Relaxed structures from a DFT study of one Ir atom on free-standing pristine monolayer 1H-MoS2

They can include metastable forms and reference structures, such as a clean host or a free molecule. Learned potentials proposed many of the starting structures, and made any amorphous part.

A slab (IrMo27S54, net moment 3 μB), relaxed in r2SCAN+rVV10:
82
Lattice="14.2758 8.2421 0 -14.2758 8.2421 0 0 0 17" pbc="T T F"
S -3.175 3.662 6.371
S -0.002 3.657 6.377
S 3.172 3.654 6.375
S 6.353 3.668 6.375
S -7.939 6.412 6.363
S -4.764 6.413 6.357
S -1.588 6.407 6.36
S 1.588 6.407 6.36
S 4.764 6.406 6.365
S 7.949 6.416 6.387
S -12.703 9.149 6.402
S 12.686 9.143 6.423
S -9.528 9.161 6.376
S -6.35 9.163 6.363
S -3.175 9.159 6.363
S -0.003 9.155 6.361
S 3.175 9.155 6.359
S 6.349 9.157 6.37
S 9.517 9.151 6.389
S -4.749 11.915 6.383
S -1.591 11.9 6.378
S 1.581 11.907 6.374
S 4.751 11.908 6.367
S 7.926 11.901 6.367
S -3.144 14.667 6.441
S -0.022 14.659 6.43
S 3.157 14.657 6.385
Mo 3.169 1.831 7.944
Mo -3.194 1.85 7.948
Mo -7.935 4.58 7.921
Mo -4.766 4.587 7.919
Mo -1.589 4.586 7.927
Mo 1.588 4.584 7.925
Mo 4.76 4.578 7.927
Mo 7.936 4.581 7.94
Mo -9.516 7.326 7.928
Mo -6.349 7.328 7.916
Mo -3.176 7.325 7.915
Mo 0 7.324 7.915
Mo 3.174 7.324 7.916
Mo 6.342 7.326 7.928
Mo -7.932 10.075 7.927
Mo -4.762 10.069 7.923
Mo -1.587 10.062 7.929
Mo 1.589 10.063 7.918
Mo 4.757 10.073 7.92
Mo 7.926 10.077 7.935
Mo -0.013 12.787 7.945
Mo 3.17 12.818 7.933
Mo 0 1.848 7.962
Mo -12.687 7.327 7.968
Mo 9.515 7.347 7.964
Mo 12.701 7.342 7.968
Mo -3.151 12.796 7.954
S 1.585 0.922 9.514
S -6.351 3.673 9.48
S -3.188 3.694 9.488
S 0.005 3.696 9.493
S 3.173 3.67 9.487
S 6.343 3.662 9.487
S -11.08 6.404 9.496
S -7.927 6.41 9.478
S -4.764 6.417 9.473
S -1.589 6.418 9.475
S 1.588 6.417 9.475
S 4.753 6.411 9.48
S 7.912 6.414 9.496
S -3.178 9.146 9.478
S 0.004 9.145 9.476
S -9.513 9.157 9.488
S -6.348 9.153 9.479
S 3.174 9.151 9.475
S 6.335 9.159 9.483
S 9.504 9.178 9.51
S -4.763 11.883 9.492
S -1.582 11.872 9.508
S 1.595 11.877 9.487
S 4.76 11.901 9.48
S -1.608 1.071 9.601
S -3.265 14.58 9.631
S 0.1 14.551 9.613
Ir 12.717 7.358 10.643

A slab (IrMo27S54, net moment 3 μB), relaxed in r2SCAN+rVV10:
82
Lattice="14.2758 8.2421 0 -14.2758 8.2421 0 0 0 17" pbc="T T F"
S -1.599 0.924 6.244
S 1.599 0.923 6.24
S -6.349 3.666 6.247
S -3.179 3.661 6.25
S -0.002 3.666 6.243
S 3.176 3.677 6.23
S 6.345 3.664 6.231
S -11.102 6.409 6.242
S -7.933 6.409 6.244
S -4.759 6.407 6.246
S -1.587 6.404 6.249
S 1.583 6.41 6.244
S 4.755 6.42 6.236
S 7.924 6.413 6.233
S 11.084 6.4 6.22
S -3.171 9.15 6.242
S -9.504 9.155 6.23
S -6.339 9.152 6.236
S 0 9.154 6.247
S 3.168 9.16 6.246
S 6.338 9.164 6.242
S 9.51 9.166 6.241
S -4.76 11.899 6.233
S -1.583 11.896 6.241
S 1.58 11.901 6.25
S 4.751 11.909 6.249
S 0 14.639 6.244
Mo 0.007 1.837 7.785
Mo 3.2 1.848 7.777
Mo -7.935 4.581 7.804
Mo -4.763 4.58 7.806
Mo -1.586 4.573 7.806
Mo 1.585 4.578 7.8
Mo 4.761 4.587 7.788
Mo 7.929 4.579 7.787
Mo -12.682 7.33 7.784
Mo -9.519 7.327 7.799
Mo -6.346 7.326 7.799
Mo -3.174 7.322 7.803
Mo -0.001 7.323 7.804
Mo 3.171 7.327 7.799
Mo 6.341 7.33 7.794
Mo 9.511 7.324 7.789
Mo 12.667 7.314 7.769
Mo -7.923 10.073 7.788
Mo -4.758 10.07 7.794
Mo -1.59 10.067 7.801
Mo 1.585 10.071 7.806
Mo 4.754 10.076 7.803
Mo 7.923 10.075 7.801
Mo 11.086 10.078 7.805
Mo -3.178 12.818 7.789
Mo -0.006 12.805 7.805
Mo 3.167 12.825 7.806
S 3.184 3.668 9.346
S 6.346 3.665 9.344
S 7.928 6.408 9.347
S 11.092 6.405 9.342
S -9.507 9.166 9.346
S -4.763 11.905 9.347
S 1.597 0.922 9.389
S -3.178 3.663 9.363
S 0.002 3.653 9.362
S -11.111 6.418 9.362
S -7.934 6.414 9.358
S -4.762 6.412 9.36
S -1.587 6.406 9.361
S 1.587 6.407 9.358
S 4.76 6.411 9.351
S 12.721 9.11 9.379
S -6.344 9.16 9.351
S -3.177 9.155 9.357
S -0.003 9.154 9.36
S 3.171 9.155 9.36
S 6.339 9.157 9.356
S 9.505 9.152 9.354
S -1.598 11.899 9.354
S 1.583 11.902 9.362
S 4.754 11.908 9.361
S 7.925 11.905 9.36
S -0.026 14.705 9.379
Ir 0.062 0.036 10.78

A slab (IrMo27S54, net moment 3 μB), relaxed in r2SCAN+rVV10:
82
Lattice="14.2758 8.2421 0 -14.2758 8.2421 0 0 0 17" pbc="T T F"
S -1.588 0.932 6.387
S 1.582 0.923 6.424
S -6.352 3.688 6.365
S -3.178 3.682 6.365
S -0.003 3.685 6.37
S 3.169 3.678 6.379
S 6.344 3.675 6.376
S -11.124 6.438 6.429
S -7.945 6.437 6.384
S -4.766 6.435 6.363
S -1.591 6.436 6.357
S 1.584 6.429 6.361
S 4.759 6.428 6.36
S 7.936 6.427 6.365
S 11.121 6.438 6.387
S -9.531 9.171 6.404
S -6.356 9.184 6.377
S -3.178 9.186 6.364
S -0.002 9.182 6.364
S 3.169 9.178 6.362
S 6.347 9.177 6.358
S 9.52 9.179 6.368
S -4.751 11.933 6.376
S -1.575 11.939 6.384
S 1.581 11.923 6.38
S 4.754 11.928 6.373
S 0.029 14.69 6.441
Mo -3.179 1.858 7.934
Mo -0.025 1.871 7.947
Mo -7.932 4.598 7.932
Mo -4.763 4.603 7.919
Mo -1.594 4.61 7.918
Mo 1.583 4.607 7.928
Mo 4.76 4.606 7.925
Mo 7.932 4.601 7.928
Mo -6.343 7.348 7.928
Mo -0.003 7.348 7.916
Mo 3.172 7.346 7.916
Mo 6.346 7.346 7.916
Mo 9.514 7.349 7.927
Mo -3.176 7.351 7.916
Mo -7.935 10.095 7.945
Mo -4.76 10.097 7.927
Mo -1.589 10.092 7.924
Mo 1.585 10.085 7.93
Mo 4.761 10.085 7.918
Mo 7.929 10.095 7.919
Mo -3.167 12.846 7.94
Mo 3.162 12.809 7.945
Mo 3.171 1.869 7.964
Mo -9.513 7.347 7.968
Mo -12.675 7.364 7.968
Mo 12.686 7.372 7.962
Mo 0.022 12.821 7.956
S -1.602 0.959 9.509
S -6.343 3.681 9.479
S -3.179 3.696 9.479
S -0.017 3.716 9.487
S 3.177 3.718 9.494
S 6.345 3.692 9.488
S -7.906 6.424 9.496
S -4.754 6.432 9.477
S -1.592 6.439 9.473
S 1.583 6.44 9.476
S 4.76 6.439 9.475
S 7.926 6.433 9.48
S 11.085 6.437 9.496
S -9.518 9.185 9.514
S -6.34 9.179 9.489
S -3.175 9.175 9.479
S -0.005 9.169 9.479
S 3.177 9.168 9.477
S 6.346 9.174 9.474
S 9.507 9.182 9.482
S -4.76 11.927 9.487
S -1.59 11.907 9.493
S 1.592 11.896 9.509
S 4.769 11.898 9.486
S 1.559 1.091 9.602
S -0.093 14.609 9.631
S 3.276 14.571 9.611
Ir -12.655 7.378 10.643

A slab (IrMo27S54, net moment 3 μB), relaxed in r2SCAN+rVV10:
82
Lattice="14.2758 8.2421 0 -14.2758 8.2421 0 0 0 17" pbc="T T F"
S -1.593 0.92 6.533
S -3.18 3.657 6.48
S 0.014 3.655 6.529
S 6.335 3.658 6.505
S -11.104 6.428 6.529
S -7.963 6.429 6.503
S -4.777 6.412 6.464
S -1.591 6.402 6.469
S 1.585 6.374 6.503
S 4.754 6.396 6.485
S 7.939 6.407 6.481
S 11.142 6.433 6.532
S -0.006 9.143 6.461
S 3.164 9.142 6.464
S 9.5 9.147 6.472
S -6.36 9.162 6.485
S -3.185 9.152 6.46
S 6.333 9.151 6.46
S -4.758 11.915 6.481
S -1.605 11.896 6.472
S 1.577 11.903 6.48
S 4.749 11.906 6.469
S 7.914 11.908 6.461
S 0 14.646 6.533
S 3.163 3.609 6.596
S -9.569 9.177 6.596
S 1.588 0.917 6.783
Mo -4.777 4.582 8.02
Mo -1.598 4.592 8.044
Mo 7.935 4.582 8.043
Mo -6.348 7.325 8.038
Mo -3.183 7.323 8.018
Mo -0.011 7.323 8.03
Mo 3.17 7.325 8.038
Mo 6.345 7.329 8.029
Mo 9.509 7.332 8.049
Mo -4.757 10.073 8.029
Mo -1.597 10.057 8.019
Mo 1.579 10.057 8.02
Mo 4.75 10.067 8.018
Mo 7.911 10.074 8.019
Mo 11.051 10.066 8.042
Mo -3.172 12.812 8.049
Mo -0.033 12.78 8.043
Mo 3.177 12.805 8.044
Mo 6.336 12.814 8.03
Mo -0.123 1.855 8.124
Mo 1.58 4.583 8.108
Mo 4.772 4.598 8.074
Mo -9.517 7.32 8.107
Mo 12.717 7.343 8.12
Mo -7.908 10.076 8.074
Mo 1.545 15.45 8.124
Mo 3.222 1.861 8.27
S -3.211 3.68 9.583
S -0.046 3.707 9.643
S 6.37 3.678 9.621
S -7.906 6.383 9.613
S -4.761 6.406 9.581
S -1.605 6.425 9.588
S 1.574 6.447 9.613
S 4.769 6.445 9.603
S 7.925 6.415 9.596
S 11.095 6.407 9.619
S -3.176 9.146 9.578
S -6.31 9.15 9.603
S -0.009 9.152 9.579
S 3.167 9.159 9.581
S 6.332 9.162 9.578
S 9.466 9.162 9.596
S -4.758 11.899 9.596
S -1.609 11.86 9.596
S 1.581 11.864 9.583
S 4.762 11.883 9.588
S 7.921 11.901 9.579
S 3.187 14.592 9.643
S -1.701 0.987 9.74
S 3.209 3.784 9.685
S -9.394 9.13 9.685
S 0.004 14.519 9.74
Ir 0.41 0.237 10.222
S 2.208 1.275 10.54

A slab (IrMo27S54, net moment 3 μB), relaxed in r2SCAN+rVV10:
82
Lattice="14.2758 8.2421 0 -14.2758 8.2421 0 0 0 17" pbc="T T F"
S 1.472 1.211 6.918
S -6.214 3.625 6.931
S 6.278 3.634 6.944
S -3.142 3.724 6.94
S 3.131 3.743 6.944
S -0.048 3.913 6.894
S -7.827 6.353 6.94
S -4.733 6.436 6.935
S 4.739 6.421 6.94
S 7.893 6.366 6.933
S 10.994 6.401 6.916
S -1.598 6.541 6.932
S 1.579 6.52 6.938
S 6.422 9.075 6.933
S 9.53 9.142 6.94
S -6.397 9.155 6.945
S -3.227 9.19 6.937
S 3.193 9.193 6.945
S 0.004 9.251 6.945
S 5.05 11.722 6.852
S -4.844 11.895 6.938
S -1.742 11.872 6.874
S 3.447 14.418 6.886
S -0.158 14.647 6.923
S -1.642 1.009 6.969
S -9.609 9.112 6.971
S 1.637 12.027 7.015
Mo -3.199 1.885 8.501
Mo 3.107 1.927 8.501
Mo -0.083 2.194 8.501
Mo -7.769 4.49 8.5
Mo -4.7 4.607 8.501
Mo 4.72 4.602 8.501
Mo 7.864 4.552 8.501
Mo -1.598 4.735 8.501
Mo 1.549 4.713 8.501
Mo -9.409 7.232 8.5
Mo -6.311 7.32 8.501
Mo 6.349 7.281 8.501
Mo 9.461 7.299 8.501
Mo 12.499 7.318 8.501
Mo -3.189 7.388 8.501
Mo -0.008 7.432 8.5
Mo 3.176 7.377 8.501
Ir -13.491 7.984 8.501
Mo -8 10.047 8.501
Mo 4.875 9.988 8.5
Mo 7.983 10.038 8.501
Mo -4.819 10.082 8.501
Mo -1.647 10.105 8.5
Mo 1.612 10.125 8.5
Mo 3.657 12.569 8.5
Mo -0.289 12.717 8.5
Mo -3.27 12.814 8.501
Mo 1.778 14.121 8.5
S -1.642 1.009 10.033
S -9.609 9.111 10.03
S 1.638 12.027 9.985
S 1.472 1.211 10.084
S -6.215 3.626 10.07
S 6.278 3.634 10.058
S -3.143 3.724 10.062
S 3.131 3.743 10.058
S -0.048 3.913 10.108
S -7.827 6.353 10.06
S -4.733 6.436 10.066
S 4.739 6.421 10.062
S 7.893 6.366 10.069
S 10.995 6.4 10.086
S -1.598 6.541 10.069
S 1.579 6.52 10.064
S 6.422 9.076 10.069
S 9.53 9.142 10.062
S -6.397 9.155 10.057
S -3.226 9.19 10.064
S 3.193 9.193 10.056
S 0.004 9.252 10.055
S 5.05 11.722 10.148
S -4.843 11.895 10.064
S -1.741 11.872 10.126
S 3.447 14.418 10.113
S -0.157 14.646 10.077

A slab (IrMo27S54, net moment 3 μB), relaxed in r2SCAN+rVV10:
82
Lattice="14.2758 8.2421 0 -14.2758 8.2421 0 0 0 17" pbc="T T F"
S -1.594 0.928 6.535
S 1.592 0.928 6.534
S -0.001 3.626 6.535
S -6.356 3.683 6.464
S -3.172 3.691 6.475
S 3.17 3.692 6.474
S 6.354 3.684 6.464
S -7.936 6.425 6.471
S -4.759 6.431 6.463
S -1.58 6.412 6.484
S 1.578 6.412 6.484
S 4.757 6.431 6.463
S 7.934 6.426 6.471
S -9.52 9.174 6.482
S -6.336 9.18 6.467
S -3.164 9.175 6.487
S -0.001 9.175 6.506
S 3.161 9.176 6.487
S 6.334 9.18 6.467
S 9.518 9.174 6.483
S -4.729 11.931 6.505
S 4.727 11.931 6.505
S -3.16 14.652 6.529
S 3.158 14.652 6.528
S -1.546 11.947 6.595
S 1.543 11.947 6.595
S -0.001 14.658 6.783
Mo -3.193 1.888 8.045
Mo 3.191 1.889 8.044
Mo -7.93 4.597 8.033
Mo -4.769 4.603 8.023
Mo 4.767 4.604 8.022
Mo 7.928 4.597 8.033
Mo -9.501 7.337 8.046
Mo -6.344 7.345 8.021
Mo -3.175 7.332 8.032
Mo -0.001 7.328 8.046
Mo 3.173 7.332 8.032
Mo 6.342 7.345 8.022
Mo 9.499 7.337 8.047
Mo -7.921 10.096 8.022
Mo -4.76 10.083 8.04
Mo 4.758 10.083 8.04
Mo 7.919 10.095 8.023
Mo -0.001 1.806 8.122
Mo -1.596 4.59 8.052
Mo 1.594 4.59 8.052
Mo -12.607 7.428 8.123
Mo 12.605 7.428 8.124
Mo -1.597 10.059 8.075
Mo 1.595 10.059 8.075
Mo -3.18 12.831 8.108
Mo 3.177 12.831 8.107
Mo -0.001 12.769 8.268
S -6.348 3.681 9.582
S -3.202 3.712 9.599
S -0.001 3.679 9.622
S 3.2 3.712 9.598
S 6.345 3.681 9.582
S -11.045 6.435 9.643
S -7.911 6.426 9.59
S -4.769 6.427 9.581
S -1.593 6.421 9.599
S 1.591 6.421 9.599
S 4.767 6.427 9.581
S 7.908 6.426 9.591
S 11.043 6.435 9.644
S -3.198 9.139 9.605
S -0.001 9.136 9.622
S 3.195 9.14 9.605
S -9.485 9.189 9.585
S -6.349 9.17 9.584
S 6.346 9.17 9.584
S 9.483 9.189 9.586
S -4.796 11.904 9.615
S 4.794 11.905 9.615
S -1.706 0.986 9.741
S 1.705 0.986 9.74
S -1.673 11.82 9.685
S 1.671 11.82 9.685
Ir 0 16.017 10.219
S -0.001 13.941 10.537
